Crystal record: Ru2AuAl3 (Cmmm)

The starting structure is a guess, made by putting other elements into another crystal's structure, and relaxing or resizing it with learned potentials.

Our DFT code relaxed the cell in r2SCAN, with our DFT code's soft PAW datasets, plane waves to 500 eV, Gaussian smearing of 0.1 eV. A copy was also relaxed with PBEsol (our DFT code).

Computing times, on virtual CPUs of a shared AMD EPYC server
Method | k-points | One run
r2SCAN (our DFT code) | 9×9×11 | 62 s on 1 CPU
PBEsol (our DFT code) | 9×9×11 | 36 s on 1 CPU
r2SCAN-L (VASP) | 9×9×11 | not given
LAK (VASP) | 9×9×11 | not given
HSE06 (our DFT code) | 7×7×9 | 41 s on 4 CPUs
PBEsol+DMFT (w2dynamics) | 12×8×8 | not given
One run is the wall time to compute the 6-atom cell from scratch, at fixed geometry with those k-points, plus any analysis of its bands, orbitals and charges, which differs between methods. DMFT's k-points and times are for primitive cells, which can have fewer atoms, and one run covers its bands and all the iterations of its loop.

The plasma energy is the unscreened one, from the bands' slopes on the Fermi surface, which was sampled on a fine grid of its own, and not on the k-mesh. It is not the plasmon's energy, which is shifted by transitions between bands. Among metals that have been measured, Drude fits to optical data mostly come within 10% of such values for simple and noble metals. They are up to about 40% lower for transition metals and their compounds, and lower still for strongly correlated ones. The mean over directions is a root mean square. Spin-orbit coupling can matter with Au: in tests on metals with 5d elements, it lowered the plasma energy by 5% typically and 17% at most. The resistivity is only the part that phonons cause in a perfect, ordered crystal, by the Boltzmann equation with harmonic phonons and no thermal expansion. In tests, half of 74 compounds measured 1.1 to 2 times r2SCAN's value, or 1.2 to 2.1 times PBEsol's, in part from their defects. A quarter measured more, carbides often several times as much, and a few about a third less than was computed. Spin-orbit coupling is left out, and can matter with Au: in tests with Ta, W, Re, Ir and Pt, leaving it out put the resistivity 4 to 36% low. The mean over directions is the inverse of the mean conductivity, and is near a polycrystal's value.

data_Ru2AuAl3
_symmetry_space_group_name_H-M 'Cmmm'
_symmetry_Int_Tables_number 65
_cell_length_a 4.207
_cell_length_b 12.739
_cell_length_c 3.109
_cell_angle_alpha 90
_cell_angle_beta 90
_cell_angle_gamma 90
loop_
_atom_site_label
_atom_site_fract_x
_atom_site_fract_y
_atom_site_fract_z
Al1 0 0.5 0.5
Al2 0 0.179 0.5
Ru1 0 0.3397 0
Au1 0 0 0

Method | Formation energy (eV/atom) | Volume per atom (Å³) | Resistivity from phonons at 300 K (mean over directions), in μΩ cm | Drude plasma energy (mean over directions), in eV
r2SCAN | −0.706 | 13.88 | 5.80 | 4.20
PBEsol | −0.649 | 13.79 | 5.94 | 4.14

It has no band gap in r2SCAN. It has none in HSE06 either. Dynamical mean-field theory (PBEsol+DMFT in w2dynamics; U = 4.7 eV and J = 0.62 eV on Ru d) describes the paramagnet at 600 K. Such results depend on U and J. The paramagnet is a Fermi liquid. It has a mass enhancement of 1.1 and no large unscreened d moment.

At 0 K, r2SCAN finds no imaginary vibration in a supercell of 216 atoms.